Relaxed crystal structures

CrCoGe (P63/mmc), relaxed in r2SCAN:
{"group": "P6_3/mmc", "cell": {"a": 4.096, "c": 5.154}, "sites": [["Cr", "2a", 0, 0, 0], ["Co", "2c", "1/3", "2/3", 0.25], ["Ge", "2d", "1/3", "2/3", 0.75]]}

GdCo2Ge2 (I4/mmm), relaxed in r2SCAN:
{"group": "I4/mmm", "cell": {"a": 3.937, "c": 10.142}, "sites": [["Gd", "2a", 0, 0, 0], ["Co", "4d", 0, 0.5, 0.25], ["Ge", "4e", 0, 0, 0.3706]]}

HfCoGe (P-62m), relaxed in r2SCAN:
{"group": "P-62m", "cell": {"a": 6.492, "c": 3.74}, "sites": [["Hf", "3f", 0.4158, 0, 0], ["Co", "3g", 0.7544, 0, 0.5], ["Ge", "1a", 0, 0, 0], ["Ge", "2d", "1/3", "2/3", 0.5]]}
